Relaxed structures: Fm-3m CaF2(111) on Fdd2 Au2O3(100)

4 cells of CaF2(111) on 2 of Au2O3(100), with [10-1] along [001]; the film is strained by +0.2% and −3.2% in the plane and +1.7% along its normal. The learned potential PET-MAD placed the film on the substrate, for up to three pairs of terminations. DFT then relaxed up to 6 Å on each side of the interface, with the rest of the substrate held and the rest of the film rigid, and the same atoms of each slab alone.

The interface (36 Au, 24 Ca, 48 F and 54 O atoms), relaxed in r2SCAN+rVV10:
162
Lattice="3.8468 0 0 0 12.8618 0 0 0 56" pbc="T T F"
Au 0.399 2.209 7.126
Au 2.323 8.64 7.126
O 0.624 4.189 7.336
O 2.548 10.619 7.336
O 0.195 0.242 7.477
O 2.118 6.673 7.477
O 2.32 2.204 7.673
O 0.397 8.634 7.673
Au 1.961 3.916 8.8
Au 0.037 10.347 8.8
Au 2.762 0.557 8.935
Au 0.838 6.988 8.935
O 1.444 5.416 9.994
O 3.367 11.847 9.994
O 3.188 3.251 10.224
O 1.264 9.681 10.224
O 1.397 1.06 10.408
O 3.32 7.491 10.408
Au 2.844 5.862 11.456
Au 0.921 12.293 11.456
Au 1.911 2.636 11.589
Au 3.835 9.067 11.589
O 2.405 4.274 12.645
O 0.482 10.705 12.645
O 2.184 0 12.837
O 0.26 6.431 12.837
O 0.482 2.157 13.029
O 2.405 8.588 13.029
Au 3.825 3.803 14.071
Au 1.902 10.234 14.071
Au 0.94 0.588 14.238
Au 2.864 7.019 14.238
O 3.367 5.372 15.281
O 1.444 11.803 15.281
O 1.222 3.215 15.473
O 3.146 9.646 15.473
O 3.367 1.058 15.664
O 1.444 7.489 15.664
Au 0.94 5.843 16.707
Au 2.864 12.274 16.707
Au 3.825 2.628 16.874
Au 1.902 9.059 16.874
O 0.482 4.274 17.916
O 2.405 10.705 17.916
O 0.26 0 18.108
O 2.184 6.431 18.108
O 2.405 2.157 18.3
O 0.482 8.588 18.3
Au 1.902 3.803 19.343
Au 3.825 10.234 19.343
Au 2.864 0.588 19.509
Au 0.94 7.019 19.509
O 1.444 5.372 20.552
O 3.367 11.803 20.552
O 3.146 3.215 20.744
O 1.222 9.646 20.744
O 1.444 1.058 20.935
O 3.367 7.489 20.935
Au 2.864 5.843 21.978
Au 0.94 12.274 21.978
Au 1.902 2.628 22.145
Au 3.825 9.059 22.145
O 2.405 4.274 23.187
O 0.482 10.705 23.187
O 2.184 0 23.379
O 0.26 6.431 23.379
O 0.482 2.157 23.571
O 2.405 8.588 23.571
Au 3.827 3.796 24.616
Au 1.898 10.218 24.623
Au 0.922 0.562 24.757
Au 2.855 7.007 24.765
O 3.315 5.376 25.803
O 1.399 11.796 25.808
O 1.231 3.186 26.001
O 3.164 9.609 25.994
O 3.352 0.982 26.19
O 1.482 7.445 26.247
Au 0.84 5.855 27.261
Au 2.788 12.268 27.266
Au 3.836 2.486 27.381
Au 2.028 8.919 27.463
O 0.364 4.192 28.489
O 2.399 10.643 28.517
O 2.127 6.122 28.716
O 0.197 12.573 28.743
O 2.498 2.173 28.844
Au 2.284 4.152 29.028
O 0.858 8.648 29.086
Au 0.499 10.623 29.092
F 3.163 9.637 31.204
F 3.312 3.178 31.32
F 1.301 6.202 31.398
F 1.33 12.684 31.367
Ca 1.278 8.426 31.918
Ca 1.355 2.003 32.085
Ca 3.249 5.259 32.233
Ca 3.225 11.691 32.194
F 3.216 7.467 32.849
F 3.265 0.999 32.92
F 1.285 10.541 32.921
F 1.345 4.12 32.992
F 1.329 1.951 34.485
F 3.253 5.22 34.504
F 1.305 8.384 34.452
F 3.225 11.63 34.478
Ca 3.246 0.915 35.296
Ca 1.326 4.122 35.307
Ca 3.234 7.371 35.267
Ca 1.307 10.532 35.273
F 3.247 3.068 36.095
F 1.318 6.284 36.096
F 3.233 9.505 36.09
F 1.315 12.695 36.093
F 3.24 0.875 37.649
F 1.316 4.09 37.649
F 3.24 7.306 37.649
F 1.316 10.521 37.649
Ca 3.24 3.035 38.46
Ca 1.316 6.25 38.46
Ca 3.24 9.466 38.46
Ca 1.316 12.681 38.46
F 1.316 1.979 39.27
F 3.24 5.195 39.27
F 1.316 8.41 39.27
F 3.24 11.626 39.27
F 3.24 3.019 40.835
F 1.316 6.234 40.835
F 3.24 9.45 40.835
F 1.316 12.665 40.835
Ca 1.316 1.963 41.646
Ca 3.24 5.179 41.646
Ca 1.316 8.394 41.646
Ca 3.24 11.61 41.646
F 3.24 0.907 42.456
F 1.316 4.123 42.456
F 3.24 7.338 42.456
F 1.316 10.554 42.456
F 1.317 1.928 44.02
F 3.241 5.143 44.02
F 1.317 8.359 44.02
F 3.241 11.574 44.02
Ca 3.238 0.868 44.838
Ca 1.314 4.083 44.838
Ca 3.238 7.299 44.838
Ca 1.314 10.514 44.838
F 3.241 3.024 45.646
F 1.318 6.24 45.646
F 3.241 9.455 45.646
F 1.318 12.671 45.646
F 3.245 0.835 47.188
F 1.322 4.05 47.188
F 3.245 7.266 47.188
F 1.322 10.481 47.188
Ca 3.244 2.993 48.006
Ca 1.321 6.208 48.006
Ca 3.244 9.423 48.006
Ca 1.321 12.639 48.006
F 1.323 1.921 48.846
F 3.246 5.136 48.846
F 1.323 8.351 48.846
F 3.246 11.567 48.846

The strained slab of Fm-3m CaF2(111) alone (24 Ca and 48 F atoms), relaxed in r2SCAN+rVV10:
72
Lattice="3.8468 0 0 0 12.8618 0 0 0 30.72" pbc="T T F"
F 3.243 3.041 6.593
F 1.32 6.257 6.593
F 3.243 9.472 6.593
F 1.32 12.688 6.593
Ca 1.32 1.971 7.42
Ca 3.243 5.186 7.42
Ca 1.319 8.402 7.419
Ca 3.243 11.617 7.419
F 3.243 0.912 8.233
F 1.32 4.127 8.233
F 3.243 7.343 8.233
F 1.32 10.558 8.233
F 1.319 1.938 9.774
F 3.242 5.154 9.774
F 1.318 8.369 9.774
F 3.242 11.584 9.774
Ca 3.242 0.877 10.587
Ca 1.319 4.092 10.587
Ca 3.241 7.308 10.587
Ca 1.318 10.523 10.587
F 3.242 3.031 11.396
F 1.318 6.246 11.396
F 3.241 9.462 11.396
F 1.318 12.677 11.396
F 3.24 0.84 12.956
F 1.317 4.055 12.956
F 3.24 7.271 12.956
F 1.317 10.486 12.956
Ca 3.24 3 13.767
Ca 1.317 6.215 13.767
Ca 3.24 9.431 13.767
Ca 1.317 12.646 13.767
F 1.317 1.944 14.577
F 3.24 5.16 14.577
F 1.317 8.375 14.577
F 3.24 11.591 14.577
F 3.24 2.984 16.142
F 1.317 6.199 16.142
F 3.24 9.414 16.142
F 1.317 12.63 16.142
Ca 1.317 1.928 16.953
Ca 3.24 5.144 16.953
Ca 1.317 8.359 16.953
Ca 3.24 11.574 16.953
F 3.24 0.872 17.763
F 1.317 4.088 17.763
F 3.24 7.303 17.763
F 1.317 10.519 17.763
F 1.317 1.893 19.327
F 3.241 5.108 19.327
F 1.317 8.324 19.327
F 3.241 11.539 19.327
Ca 3.238 0.833 20.145
Ca 1.314 4.048 20.145
Ca 3.238 7.264 20.145
Ca 1.314 10.479 20.145
F 3.241 2.989 20.953
F 1.318 6.205 20.953
F 3.241 9.42 20.953
F 1.318 12.636 20.953
F 3.246 0.8 22.495
F 1.322 4.015 22.495
F 3.246 7.23 22.495
F 1.322 10.446 22.495
Ca 3.244 2.957 23.313
Ca 1.321 6.173 23.313
Ca 3.244 9.388 23.313
Ca 1.321 12.604 23.313
F 1.323 1.885 24.152
F 3.246 5.101 24.152
F 1.323 8.316 24.152
F 3.246 11.532 24.152
